Relaxed point defects in Hf2NaK3Te6 (C2/m)

Each is one defect in a periodic cell, named by the atoms that it adds and removes. Nearby atoms may have rearranged, and its site needn't be the most stable one. Unless it was free, the lattice is the bulk crystal's, which may come from another functional.

Te in place of one Hf atom (Hf7K12Na4Te25, charge -1, atomic moments summing to 0.6 μB), relaxed in r2SCAN+rVV10:
48
Lattice="-6.2784 -6.5324 8.0155 -6.2784 6.5324 8.0155 -8.7889 -6.5324 -8.0152" pbc="T T T"
K -10.056 -6.533 -4.035
K -6.298 -4.516 -4.041
Te -8.879 -4.173 -1.655
Te -12.632 -2.379 -1.66
Te -12.567 -10.647 -1.617
Te -12.338 -6.514 -1.586
Te -5.129 -2.368 -1.647
Na -7.516 -6.506 -0.025
Hf -11.293 -4.339 0.012
Hf -7.524 -2.209 -0.005
Na -3.767 -0.035 -0.018
Hf -11.294 -8.662 0.095
Na -15.038 -6.568 0.055
Te -10.121 -6.472 1.609
Te -13.694 -4.196 1.622
Te -6.183 -4.186 1.642
Te -9.933 -2.339 1.638
Te -13.997 -0.094 1.572
Te -6.448 -0.002 1.58
Te -13.516 -8.673 1.797
K -8.835 0.015 3.95
K -16.294 -8.572 3.969
K -16.269 -4.514 3.974
K -12.549 -2.054 4.007
K -5.031 -2.026 4.023
K -12.45 -6.436 4.072
K -8.75 -4.49 4.053
K -5.093 2.023 4.05
Te -7.45 -6.784 6.305
Te -14.882 -6.538 6.412
Te -11.412 -4.18 6.385
Te -15.172 -2.341 6.389
Te -7.733 -2.224 6.359
Te -11.151 0.008 6.407
Te -7.661 2.226 6.388
Hf -6.312 4.337 7.939
Na -17.6 -6.546 7.988
Hf -13.827 -4.328 8.002
Te -6.309 -4.289 7.998
Hf -10.093 -2.171 8.024
Hf -10.036 2.19 8.01
Te -16.22 -4.224 9.636
Te -9.014 -0.002 9.628
Te -8.826 -4.17 9.656
Te -12.486 -2.344 9.658
Te -8.704 4.146 9.656
K -15.13 -2.152 11.987
K -11.295 0.019 12.074

K in place of one Te atom (Hf8K13Na4Te23, charge +3), loosely relaxed in r2SCAN+rVV10:
48
Lattice="-6.2784 -6.5324 8.0155 -6.2784 6.5324 8.0155 -8.7889 -6.5324 -8.0152" pbc="T T T"
K -10.104 -6.552 -3.998
K -6.272 -4.611 -3.941
Te -8.921 -4.236 -1.636
Te -12.793 -2.382 -1.579
Te -5.168 -2.36 -1.646
Te -12.395 -6.631 -1.491
Te -12.722 -10.603 -1.337
Hf -10.81 -8.711 -0.264
Hf -11.31 -4.278 -0.031
Hf -7.536 -2.224 -0.024
Na -11.313 -0.051 -0.01
Na -3.801 0.008 0.101
K -14.117 -8.176 1.403
Te -10.349 -6.599 1.57
Te -13.797 -4.336 1.626
Te -9.959 -2.374 1.62
Te -14.049 -0.028 1.575
Te -6.473 -0.048 1.643
Te -6.187 -4.182 1.658
Te -2.466 -2.357 1.69
K -12.434 -2.085 3.9
K -8.758 -4.466 3.976
K -8.805 -0.012 4.016
K -5.002 1.965 4.033
K -16.362 -4.458 4.09
K -5.024 -2.097 4.063
K -16.596 -8.506 4.287
K -12.349 -6.318 4.262
Te -7.531 -6.696 6.311
Te -14.865 -2.31 6.261
Te -7.804 2.553 6.261
Te -14.851 -6.521 6.427
Te -11.29 -4.127 6.488
Te -7.562 -2.396 6.475
Te -11.076 -0.021 6.478
Na -6.531 0.36 7.499
Hf -6.504 -4.732 7.786
Hf -10.089 2.206 8.036
Hf -13.683 -4.407 8.091
Hf -10.013 -2.13 8.102
Na -13.762 0.02 8.121
Hf -6.367 4.224 8.129
Te -16.247 -4.177 9.578
Te -8.85 0.039 9.632
Te -8.466 -4.09 9.719
Te -12.385 -2.373 9.726
K -15.14 -2.03 11.841
K -11.29 0.047 12.036

K in place of one Hf atom (Hf7K13Na4Te24, charge -3), relaxed in r2SCAN+rVV10:
48
Lattice="-6.2784 -6.5324 8.0155 -6.2784 6.5324 8.0155 -8.7889 -6.5324 -8.0152" pbc="T T T"
K -10.065 -6.509 -4.08
K -6.338 -4.529 -4.046
Te -8.883 -4.132 -1.671
Te -12.341 -6.516 -1.637
Te -12.649 -2.403 -1.649
Te -5.129 -2.357 -1.626
Hf -11.38 -8.757 -0.043
Na -7.535 -6.428 -0.003
Hf -11.286 -4.382 0.027
Hf -7.536 -2.16 0.001
Na -3.711 -0.012 0.08
Te -10.12 -6.507 1.555
Te -13.675 -4.312 1.579
Te -9.939 -2.357 1.627
Te -6.495 0.03 1.602
Te -6.187 -4.131 1.67
Te -13.876 -0.3 1.739
Te -13.48 -8.653 1.799
K -16.13 -4.463 3.944
K -8.95 0.083 3.934
K -16.272 -8.523 3.967
K -8.731 -4.53 4.044
K -5.077 -1.989 4.049
K -12.398 -6.45 4.08
K -12.453 -2.2 4.062
K -5.216 2.072 4.07
Te -18.632 -4.12 6.175
Te -7.87 -2.122 6.215
Te -7.474 -6.833 6.274
Te -14.852 -6.505 6.413
Te -15.074 -2.255 6.371
Te -7.671 2.22 6.434
Te -11.366 -4.236 6.463
Te -11.226 0.027 6.459
Na -17.635 -6.548 7.936
K -6.279 -4.338 8.013
Hf -13.813 -4.211 8.013
Na -6.282 -0.123 8.014
Hf -10.059 2.151 7.986
Hf -6.279 4.403 8.014
Hf -9.969 -2.225 8.056
Te -16.26 -4.233 9.567
Te -12.551 -2.255 9.656
Te -9.005 0.012 9.653
Te -8.698 4.13 9.663
Te -8.992 -4.118 9.855
K -15.171 -2.198 11.966
K -11.283 0.024 12.094

Na in place of one Te atom (Hf8K12Na5Te23, charge +1), loosely relaxed in r2SCAN+rVV10:
48
Lattice="-6.2784 -6.5324 8.0155 -6.2784 6.5324 8.0155 -8.7889 -6.5324 -8.0152" pbc="T T T"
K -10.118 -6.53 -3.97
K -6.313 -4.453 -4.044
Te -8.897 -4.208 -1.635
Te -12.707 -2.381 -1.612
Te -5.14 -2.354 -1.622
Te -12.682 -10.667 -1.517
Te -12.433 -6.617 -1.444
Hf -10.982 -8.74 -0.134
Hf -11.283 -4.298 0.018
Hf -7.526 -2.215 -0.002
Na -11.331 -0.024 0.005
Hf -15.08 -2.275 0.082
Na -3.774 0.01 0.063
Na -13.999 -8.419 1.216
Te -10.269 -6.545 1.587
Te -14.041 -0.033 1.61
Te -6.451 -0.026 1.607
Te -13.735 -4.258 1.652
Te -6.191 -4.195 1.662
Te -9.942 -2.351 1.653
K -8.76 -4.448 4.035
K -5.017 -2.064 4.031
K -12.469 -2.048 3.974
K -8.76 -0.008 4.028
K -5.009 1.986 4.021
K -16.36 -4.494 4.056
K -16.468 -8.542 4.16
K -12.449 -6.43 4.165
Te -7.44 -6.656 6.34
Te -14.994 -2.347 6.312
Te -7.751 2.496 6.293
Te -14.897 -6.533 6.446
Te -11.344 -4.164 6.45
Te -11.098 -0.001 6.43
Te -7.545 -2.342 6.517
Na -6.494 0.347 7.711
Hf -6.414 -4.639 7.863
Hf -10.072 2.19 8.039
Hf -13.799 -4.375 8.061
Hf -10.075 -2.179 8.056
Na -13.777 0.015 8.071
Te -8.909 0.013 9.617
Te -16.23 -4.213 9.652
Te -8.574 -4.137 9.68
Te -12.436 -2.355 9.716
Te -8.703 4.179 9.685
K -15.149 -2.021 11.913
K -11.276 0.036 12.041

Na in place of one Te atom (Hf8K12Na5Te23, charge +3), loosely relaxed in r2SCAN+rVV10:
48
Lattice="-6.2784 -6.5324 8.0155 -6.2784 6.5324 8.0155 -8.7889 -6.5324 -8.0152" pbc="T T T"
K -10.112 -6.565 -3.982
K -6.281 -4.567 -3.981
Te -8.906 -4.245 -1.63
Te -12.748 -2.378 -1.59
Te -5.164 -2.371 -1.645
Te -12.405 -6.644 -1.441
Te -12.715 -10.592 -1.261
Hf -10.764 -8.704 -0.222
Hf -11.28 -4.263 -0.02
Hf -7.521 -2.231 -0.022
Na -11.299 -0.057 0.02
Hf -15.13 -2.316 0.1
Na -3.803 -0.019 0.097
Na -13.992 -8.333 0.736
Te -10.303 -6.58 1.585
Te -13.769 -4.318 1.631
Te -9.943 -2.371 1.635
Te -14.05 -0.048 1.592
Te -6.183 -4.183 1.667
Te -6.459 -0.062 1.65
K -12.426 -2.084 3.914
K -8.745 -4.447 4.008
K -8.78 -0.014 4.035
K -16.345 -4.481 4.081
K -5 -2.112 4.078
K -4.999 1.951 4.055
K -16.505 -8.516 4.224
K -12.405 -6.375 4.207
Te -7.527 -6.703 6.316
Te -14.856 -2.323 6.266
Te -7.797 2.548 6.259
Te -14.853 -6.531 6.45
Te -11.288 -4.159 6.469
Te -7.525 -2.37 6.534
Te -11.081 -0.024 6.465
Na -6.575 0.42 7.628
Hf -6.522 -4.76 7.828
Hf -10.091 2.198 8.042
Hf -13.667 -4.429 8.09
Hf -10.043 -2.146 8.095
Na -13.746 0.014 8.124
Te -16.207 -4.18 9.597
Te -8.895 0.027 9.639
Te -8.506 -4.127 9.726
Te -12.386 -2.391 9.731
Te -8.725 4.157 9.698
K -15.14 -2.022 11.861
K -11.291 0.034 12.051

Na in place of one Te atom (Hf8K12Na5Te23, charge +2, atomic moments summing to 0.4 μB), loosely relaxed in r2SCAN+rVV10:
48
Lattice="-6.2784 -6.5324 8.0155 -6.2784 6.5324 8.0155 -8.7889 -6.5324 -8.0152" pbc="T T T"
K -10.115 -6.555 -3.972
K -6.311 -4.471 -4.046
Te -8.9 -4.223 -1.638
Te -12.713 -2.385 -1.607
Te -5.151 -2.368 -1.633
Te -12.686 -10.642 -1.403
Te -12.422 -6.634 -1.432
Hf -10.875 -8.726 -0.148
Hf -11.272 -4.29 0.002
Hf -7.52 -2.226 -0.017
Na -11.304 -0.048 0.003
Hf -15.096 -2.304 0.087
Na -3.793 -0.022 0.08
Na -13.981 -8.374 0.905
Te -10.245 -6.543 1.592
Te -13.747 -4.281 1.647
Te -9.94 -2.364 1.642
Te -14.032 -0.056 1.605
Te -6.454 -0.046 1.633
Te -6.18 -4.187 1.664
K -12.445 -2.065 3.949
K -8.742 -4.44 4.027
K -8.765 -0.018 4.039
K -5 1.967 4.043
K -16.359 -4.494 4.076
K -5.002 -2.088 4.058
K -16.451 -8.542 4.157
K -12.439 -6.441 4.151
Te -7.479 -6.673 6.333
Te -14.936 -2.34 6.3
Te -7.766 2.521 6.271
Te -14.862 -6.536 6.446
Te -11.316 -4.176 6.447
Te -11.089 -0.014 6.442
Te -7.527 -2.356 6.542
Na -6.539 0.39 7.688
Hf -6.458 -4.709 7.866
Hf -10.08 2.188 8.039
Hf -13.719 -4.41 8.075
Hf -10.059 -2.175 8.076
Na -13.756 0.022 8.089
Te -16.203 -4.211 9.626
Te -8.91 0.017 9.628
Te -8.577 -4.163 9.7
Te -12.41 -2.375 9.723
Te -8.707 4.159 9.688
K -15.144 -2.019 11.891
K -11.277 0.038 12.057

Na in place of one Hf atom (Hf7K12Na5Te24, charge -3), relaxed in r2SCAN+rVV10:
48
Lattice="-6.2784 -6.5324 8.0155 -6.2784 6.5324 8.0155 -8.7889 -6.5324 -8.0152" pbc="T T T"
K -10.056 -6.516 -4.07
K -6.324 -4.513 -4.037
Te -8.889 -4.145 -1.655
Te -12.351 -6.522 -1.624
Te -12.65 -2.397 -1.643
Te -5.128 -2.353 -1.629
Na -15.067 -10.852 0.005
Hf -11.427 -8.794 -0.022
Na -7.536 -6.468 -0.006
Hf -11.304 -4.383 0.041
Hf -7.536 -2.172 0.002
Na -3.713 -0.004 0.053
Te -10.152 -6.524 1.56
Te -13.697 -4.266 1.592
Te -9.941 -2.351 1.63
Te -6.483 0.019 1.596
Te -6.18 -4.147 1.651
Te -13.907 -0.179 1.691
Te -13.579 -8.723 1.752
K -16.293 -8.547 3.97
K -12.454 -6.479 4.037
K -16.199 -4.475 3.975
K -8.745 -4.515 4.034
K -12.505 -2.142 4.035
K -5.057 -2.013 4.046
K -8.893 0.054 3.974
K -5.148 2.06 4.039
Te -18.736 -4.159 6.24
Te -7.437 -6.706 6.324
Te -7.774 -2.194 6.258
Te -14.861 -6.515 6.417
Te -11.38 -4.223 6.421
Te -15.111 -2.284 6.382
Te -7.652 2.265 6.417
Te -11.192 0.011 6.452
Na -17.628 -6.538 7.96
Hf -13.811 -4.227 8.015
Hf -9.922 -2.261 8.034
Na -6.286 -0.095 8.014
Hf -10.04 2.149 7.973
Hf -6.28 4.467 8.015
Te -16.245 -4.222 9.609
Te -12.513 -2.279 9.649
Te -9 0.002 9.64
Te -8.699 4.136 9.659
Te -8.892 -4.157 9.79
K -15.12 -2.138 11.996
K -11.291 0.017 12.085

Hf in place of one Te atom (Hf9K12Na4Te23, charge +2, atomic moments summing to 1.5 μB), relaxed in r2SCAN+rVV10:
48
Lattice="-6.2784 -6.5324 8.0155 -6.2784 6.5324 8.0155 -8.7889 -6.5324 -8.0152" pbc="T T T"
K -6.397 -4.303 -4.185
K -10.13 -6.584 -3.917
Te -5.181 -2.367 -1.651
Te -8.937 -4.224 -1.631
Te -12.689 -2.368 -1.614
Te -12.675 -10.655 -1.382
Te -12.477 -6.634 -1.411
Hf -10.832 -8.743 0.03
Hf -11.294 -4.25 0.041
Hf -7.536 -2.223 -0.015
Na -3.777 -0.051 0.043
Na -11.296 -0.053 0.079
Hf -13.812 -8.652 0.305
Te -10.241 -6.493 1.638
Te -6.445 -0.048 1.611
Te -13.737 -4.201 1.656
Te -6.206 -4.202 1.655
Te -9.938 -2.36 1.672
Te -14.02 -0.091 1.681
K -16.336 -4.503 4.047
K -4.99 -2.088 4.01
K -12.45 -2.05 4.005
K -16.35 -8.533 4.072
K -12.554 -6.483 4.073
K -8.706 -4.397 4.09
K -8.744 -0.022 4.057
K -5.077 1.987 4.065
Te -7.428 -6.626 6.342
Te -14.975 -2.378 6.291
Te -7.788 2.543 6.267
Te -11.299 -4.181 6.43
Te -11.102 0.001 6.424
Te -14.901 -6.529 6.466
Te -7.477 -2.273 6.608
Na -6.599 0.531 7.859
Hf -13.717 -4.397 8.042
Na -13.79 0.001 8.031
Hf -10.114 2.209 8.033
Hf -6.509 -4.717 8.098
Hf -10.114 -2.145 8.085
Hf -6.325 4.291 8.058
Te -8.983 0.038 9.643
Te -16.137 -4.239 9.709
Te -12.444 -2.358 9.709
Te -8.709 4.155 9.68
Te -8.699 -4.173 9.762
K -15.146 -1.955 11.938
K -11.293 0.011 12.056

Hf in place of one Te atom (Hf9K12Na4Te23, charge +4), relaxed in r2SCAN+rVV10:
48
Lattice="-6.2784 -6.5324 8.0155 -6.2784 6.5324 8.0155 -8.7889 -6.5324 -8.0152" pbc="T T T"
K -6.385 -4.42 -4.036
K -10.2 -6.528 -3.89
Te -8.918 -4.244 -1.59
Te -12.713 -2.392 -1.585
Te -5.137 -2.36 -1.626
Te -12.608 -6.709 -1.267
Te -12.924 -10.398 -1.07
Hf -10.792 -8.614 -0.115
Hf -7.511 -2.23 0.027
Na -11.311 -0.067 0.035
Hf -15.116 -11.707 0.067
Hf -15.099 -8.784 0.067
Na -7.474 -6.491 0.107
Hf -11.271 -4.238 0.067
Hf -15.092 -2.326 0.084
Na -3.743 -0.086 0.075
Te -10.218 -6.523 1.624
Te -6.107 -4.197 1.691
Te -9.901 -2.35 1.675
Te -6.45 -0.04 1.659
Te -13.645 -4.128 1.784
Te -13.914 -0.269 1.864
K -8.716 -4.589 3.945
K -8.948 0.238 3.884
K -4.99 -2.079 4.04
K -12.462 -6.439 4.129
K -16.289 -4.499 4.079
K -12.271 -2.122 4.124
K -5.026 1.947 4.091
K -16.428 -8.497 4.291
Te -7.897 -2.127 5.984
Te -7.445 -6.787 6.257
Te -14.912 -2.317 6.289
Te -7.757 2.543 6.271
Te -14.827 -6.516 6.49
Te -11.249 -4.245 6.513
Te -11.159 0.084 6.467
Na -6.339 0.768 7.907
Hf -10.145 -2.057 7.993
Hf -10.056 2.259 8.029
Hf -13.661 -4.407 8.085
Te -8.662 -0.105 9.522
Te -16.263 -4.168 9.556
Te -8.294 -3.879 9.587
Te -12.368 -2.371 9.72
Te -8.678 4.15 9.734
K -15.14 -2.063 11.866
K -11.164 0.001 12.007

Hf in place of one Te atom (Hf9K12Na4Te23, charge +6), loosely relaxed in r2SCAN+rVV10:
48
Lattice="-6.2784 -6.5324 8.0155 -6.2784 6.5324 8.0155 -8.7889 -6.5324 -8.0152" pbc="T T T"
K -6.394 -4.404 -4.059
K -10.298 -6.556 -3.8
Te -5.175 -2.26 -1.686
Te -8.92 -4.252 -1.558
Te -12.723 -2.431 -1.578
Te -12.88 -6.958 -1.116
Te -13.025 -10.434 -0.86
Hf -10.791 -8.668 -0.035
Hf -7.508 -2.225 0.031
Hf -15.106 -2.34 0.093
Na -11.323 -0.089 0.074
Na -3.704 -0.074 0.097
Hf -15.072 -11.858 0.174
Hf -11.197 -4.094 0.158
Te -10.241 -6.482 1.553
Te -6.11 -4.229 1.651
Te -9.868 -2.273 1.742
Te -6.431 -0.056 1.658
Te -13.609 -4.088 1.796
Te -13.96 -0.382 1.977
K -8.718 -4.645 3.905
K -8.904 0.3 3.915
K -12.52 -6.442 4.049
K -16.22 -4.542 4.04
K -5.003 -2.2 4.039
K -5.072 1.901 4.127
K -12.255 -2.136 4.192
K -16.398 -8.55 4.311
Te -7.96 -2.151 5.896
Te -7.845 2.672 6.196
Te -7.368 -6.762 6.259
Te -14.965 -2.346 6.298
Te -14.824 -6.519 6.507
Te -11.238 -4.287 6.494
Te -11.127 0.105 6.472
Na -6.295 1.06 7.77
Hf -10.204 -2.1 7.918
Hf -10.152 2.407 7.911
Hf -6.453 -1.951 8.012
Hf -13.66 -4.437 8.088
Na -13.745 -0.01 8.098
Te -8.359 -0.237 9.397
Te -8.189 -3.879 9.511
Te -16.218 -4.18 9.601
Te -12.29 -2.382 9.742
Te -8.688 4.089 9.731
K -15.116 -1.941 11.794
K -11.044 0.004 11.953

Hf in place of one Te atom (Hf9K12Na4Te23, charge -2, atomic moments summing to 1.2 μB), relaxed in r2SCAN+rVV10:
48
Lattice="-6.2784 -6.5324 8.0155 -6.2784 6.5324 8.0155 -8.7889 -6.5324 -8.0152" pbc="T T T"
K -9.834 -6.525 -4.208
K -6.302 -4.495 -4.017
Te -12.266 -6.533 -1.72
Te -8.911 -4.163 -1.635
Te -5.088 -2.346 -1.609
Te -12.705 -2.182 -1.422
Hf -11.346 -8.687 0.03
Na -7.574 -6.524 0
Hf -11.346 -4.379 0.029
Na -10.795 -0.002 0.006
Hf -7.495 -2.256 0.054
Na -3.798 0.001 0.098
Hf -13.937 -0.006 0.49
Te -10.22 -6.534 1.601
Te -13.728 -8.775 1.691
Te -13.73 -4.286 1.687
Te -6.186 -4.211 1.657
Te -9.936 -2.4 1.657
Te -2.509 -2.376 1.745
Te -6.493 -0.001 1.667
K -8.971 -0.002 3.935
K -12.453 -6.532 4.026
K -8.762 -4.538 4.045
K -12.579 -2.034 3.998
K -16.351 -8.531 4.069
K -16.352 -4.527 4.07
K -5.028 -2.114 4.086
K -5.025 2.117 4.084
Te -7.717 -2.217 6.204
Te -7.716 2.206 6.199
Te -14.715 -6.529 6.385
Te -11.368 -4.186 6.405
Te -15.186 -2.361 6.382
Te -11.198 0.005 6.493
Te -7.354 -6.531 6.572
Te -18.983 -4.355 6.596
Na -6.247 -0.002 7.928
Hf -6.46 -4.057 8.039
Hf -9.948 -2.18 7.987
Hf -9.939 2.19 7.993
Hf -6.473 4.055 8.031
Hf -13.774 -4.274 8.068
Te -8.922 0.001 9.627
Te -16.214 -4.132 9.67
Te -12.463 -2.316 9.672
Te -8.788 -4.145 9.754
K -11.335 0.001 12.033
K -15.041 -1.997 12.061

Hf in place of one Te atom (Hf9K12Na4Te23, charge +3, atomic moments summing to 1.8 μB), loosely relaxed in r2SCAN+rVV10:
48
Lattice="-6.2784 -6.5324 8.0155 -6.2784 6.5324 8.0155 -8.7889 -6.5324 -8.0152" pbc="T T T"
K -6.372 -4.387 -4.096
K -10.134 -6.578 -3.931
Te -5.169 -2.37 -1.654
Te -8.943 -4.182 -1.641
Te -12.68 -2.338 -1.582
Te -12.442 -6.59 -1.391
Hf -13.706 -8.88 -0.321
Na -7.481 -6.475 -0.02
Hf -7.501 -2.193 -0.027
Na -3.841 -0.076 0.036
Hf -10.714 -8.615 0.071
Hf -11.217 -4.157 0.091
Hf -15.099 -2.264 0.059
Na -11.253 -0.087 0.099
Te -6.48 -0.015 1.624
Te -10.12 -6.41 1.674
Te -6.211 -4.173 1.653
Te -13.665 -4.148 1.701
Te -9.888 -2.303 1.708
Te -14.024 -0.039 1.672
K -4.951 -2.073 3.948
K -16.273 -4.507 3.988
K -12.429 -2.006 4.01
K -16.433 -8.539 4.072
K -12.498 -6.46 4.064
K -8.688 -4.381 4.112
K -8.747 0.029 4.085
K -5.131 2.016 4.119
Te -14.972 -2.342 6.261
Te -7.738 2.467 6.345
Te -7.488 -6.652 6.363
Te -14.883 -6.525 6.426
Te -18.818 -4.32 6.448
Te -11.333 -4.166 6.432
Te -11.102 0.003 6.44
Te -7.533 -2.289 6.637
Hf -13.742 -4.404 8.02
Hf -10.228 -2.15 8.143
Na -6.541 0.475 8.087
Hf -10.112 2.203 8.06
Hf -6.698 -4.77 8.168
Te -16.196 -4.213 9.679
Te -12.534 -2.344 9.717
Te -9.043 0.014 9.674
Te -8.698 4.154 9.681
Te -8.86 -4.225 9.804
K -15.178 -2.019 11.995
K -11.378 -0.011 12.042

Hf in place of one Te atom (Hf9K12Na4Te23, charge +1, atomic moments summing to 0.7 μB), relaxed in r2SCAN+rVV10:
48
Lattice="-6.2784 -6.5324 8.0155 -6.2784 6.5324 8.0155 -8.7889 -6.5324 -8.0152" pbc="T T T"
K -6.385 -4.318 -4.183
K -10.127 -6.582 -3.915
Te -8.93 -4.221 -1.631
Te -12.691 -2.372 -1.616
Te -5.179 -2.367 -1.645
Te -12.69 -10.648 -1.386
Te -12.481 -6.633 -1.437
Hf -10.909 -8.782 0.015
Hf -11.31 -4.29 0.037
Hf -7.541 -2.219 -0.004
Na -3.752 -0.041 0.034
Na -11.311 -0.039 0.068
Hf -13.823 -8.623 0.384
Te -10.262 -6.502 1.632
Te -13.745 -4.204 1.648
Te -6.437 -0.044 1.6
Te -6.202 -4.207 1.657
Te -9.941 -2.367 1.666
Te -14.022 -0.107 1.693
K -12.449 -2.059 4.008
K -4.996 -2.09 4.023
K -16.366 -8.545 4.084
K -12.545 -6.471 4.081
K -16.352 -4.492 4.069
K -8.704 -4.395 4.093
K -8.743 -0.035 4.06
K -5.068 1.99 4.056
Te -7.412 -6.612 6.322
Te -14.974 -2.375 6.293
Te -7.792 2.54 6.259
Te -11.302 -4.186 6.429
Te -11.109 -0.001 6.43
Te -14.903 -6.533 6.464
Te -7.474 -2.266 6.608
Na -6.588 0.531 7.842
Hf -13.74 -4.37 8.038
Na -13.804 -0.008 8.04
Hf -10.109 2.198 8.027
Hf -6.334 4.328 8.032
Hf -6.458 -4.665 8.109
Hf -10.073 -2.174 8.066
Te -8.964 0.03 9.641
Te -16.132 -4.252 9.719
Te -12.426 -2.356 9.705
Te -8.709 4.152 9.677
Te -8.699 -4.17 9.768
K -15.137 -1.951 11.925
K -11.273 0.023 12.069

Hf in place of one Te atom (Hf9K12Na4Te23, charge +5, atomic moments summing to 0.7 μB), relaxed in r2SCAN+rVV10:
48
Lattice="-6.2784 -6.5324 8.0155 -6.2784 6.5324 8.0155 -8.7889 -6.5324 -8.0152" pbc="T T T"
K -6.383 -4.417 -4.036
K -10.236 -6.552 -3.852
Te -8.919 -4.257 -1.582
Te -12.717 -2.4 -1.591
Te -5.14 -2.332 -1.644
Te -12.701 -6.763 -1.187
Te -12.989 -10.36 -0.961
Hf -10.783 -8.629 -0.069
Hf -7.509 -2.247 0.036
Hf -11.262 -4.209 0.083
Hf -15.084 -2.318 0.085
Na -11.308 -0.085 0.051
Na -3.739 -0.083 0.082
Te -10.21 -6.511 1.603
Te -6.081 -4.219 1.674
Te -9.891 -2.344 1.691
Te -6.441 -0.056 1.656
Te -13.617 -4.068 1.815
Te -13.95 -0.263 1.86
K -8.71 -4.637 3.895
K -8.909 0.238 3.902
K -4.988 -2.118 4.047
K -12.482 -6.44 4.092
K -16.248 -4.531 4.052
K -12.268 -2.082 4.141
K -5.032 1.922 4.104
K -16.407 -8.514 4.31
Te -7.942 -2.212 5.95
Te -7.764 2.596 6.233
Te -7.415 -6.773 6.26
Te -14.934 -2.335 6.295
Te -14.817 -6.53 6.495
Te -11.258 -4.262 6.492
Te -11.127 0.087 6.468
Na -6.301 0.932 7.905
Hf -10.214 -2.093 7.975
Hf -10.062 2.315 7.977
Hf -6.36 -5.177 8.106
Hf -13.675 -4.434 8.087
Hf -6.41 -2.104 8.057
Na -13.737 0.024 8.104
Te -8.523 -0.186 9.438
Te -16.253 -4.189 9.575
Te -8.295 -3.872 9.594
Te -12.363 -2.381 9.74
Te -8.667 4.129 9.73
K -15.152 -2.027 11.851
K -11.102 -0.015 11.964

Hf in place of one Te atom (Hf9K12Na4Te23, charge -1, atomic moments summing to 0.8 μB), relaxed in r2SCAN+rVV10:
48
Lattice="-6.2784 -6.5324 8.0155 -6.2784 6.5324 8.0155 -8.7889 -6.5324 -8.0152" pbc="T T T"
K -9.853 -6.529 -4.203
K -6.307 -4.473 -4.017
Te -12.273 -6.536 -1.703
Te -8.909 -4.158 -1.633
Te -5.088 -2.346 -1.603
Te -12.698 -2.193 -1.445
Hf -11.337 -8.693 0.038
Na -7.575 -6.525 -0.011
Hf -11.336 -4.373 0.034
Hf -7.496 -2.239 0.039
Na -3.814 0.004 0.123
Hf -13.901 -0.004 0.374
Te -10.211 -6.533 1.591
Te -13.716 -8.755 1.697
Te -13.716 -4.306 1.694
Te -6.195 -4.208 1.651
Te -9.938 -2.39 1.655
Te -2.513 -2.395 1.738
Te -6.499 0.001 1.661
K -12.43 -6.531 4.025
K -8.765 -4.526 4.049
K -12.584 -2.056 3.998
K -8.942 -0.002 3.951
K -16.345 -8.523 4.063
K -16.346 -4.537 4.062
K -5.04 -2.109 4.086
K -5.036 2.108 4.085
Te -7.716 -2.227 6.244
Te -7.716 2.22 6.239
Te -14.695 -6.529 6.367
Te -11.366 -4.181 6.411
Te -15.185 -2.367 6.384
Te -11.204 0.004 6.466
Te -7.374 -6.531 6.609
Te -18.974 -4.344 6.576
Na -6.257 -0.001 7.94
Na -17.048 -6.538 7.985
Hf -9.99 -2.169 8.007
Hf -9.982 2.177 8.01
Hf -13.774 -4.289 8.053
Hf -6.432 -4.063 8.068
Hf -6.439 4.063 8.064
Te -8.951 0.001 9.63
Te -16.216 -4.145 9.668
Te -12.47 -2.319 9.668
Te -8.788 -4.129 9.751
K -11.358 0.002 12.033
K -15.044 -2.006 12.064

Hf in place of one K atom (Hf9K11Na4Te24, charge +3), relaxed in r2SCAN+rVV10:
48
Lattice="-6.2784 -6.5324 8.0155 -6.2784 6.5324 8.0155 -8.7889 -6.5324 -8.0152" pbc="T T T"
K -10.002 -6.755 -4.007
K -6.154 -4.629 -4.039
Te -8.974 -4.197 -1.982
Te -12.533 -2.389 -1.972
Te -5.189 -2.195 -1.828
Te -12.645 -10.663 -1.653
Te -12.418 -6.603 -1.642
Hf -7.67 -2.21 -0.162
Hf -11.328 -4.448 -0.116
Hf -11.301 -8.721 0.024
Hf -14.889 -10.886 0.084
Na -15.062 -6.542 0.132
Na -3.768 0.079 0.118
Te -6.629 0.001 1.342
Te -10.157 -6.474 1.491
Te -13.679 -4.054 1.473
Te -6.235 -4.112 1.476
Te -9.982 -2.385 1.453
Te -13.91 -0.101 1.549
Te -13.636 -8.915 1.745
Te -2.584 -2.361 1.67
K -12.557 -6.35 3.867
K -5.157 1.871 3.941
K -16.262 -4.407 3.987
K -8.81 -4.43 4.009
K -5.201 -2.011 3.981
K -8.799 -0.05 3.988
K -12.447 -2.048 4.066
Hf -16.661 -8.772 4.341
Te -15.13 -6.941 5.892
Te -15.092 -2.357 6.395
Te -7.648 2.344 6.435
Te -7.396 -6.46 6.504
Te -7.604 -2.378 6.544
Te -11.307 -4.126 6.55
Te -10.905 -0.024 6.667
Hf -10.224 2.49 7.755
Na -17.539 -6.522 7.868
Na -13.765 0.045 7.892
Hf -6.571 4.399 8.111
Hf -13.663 -3.984 8.213
Hf -9.843 -2.273 8.256
Te -16.175 -4.22 9.587
Te -12.388 -2.171 9.81
Te -8.483 -4.159 10.059
Te -8.658 -0.461 10.23
K -15.064 -2.004 12.015
K -11.38 0.224 12.046
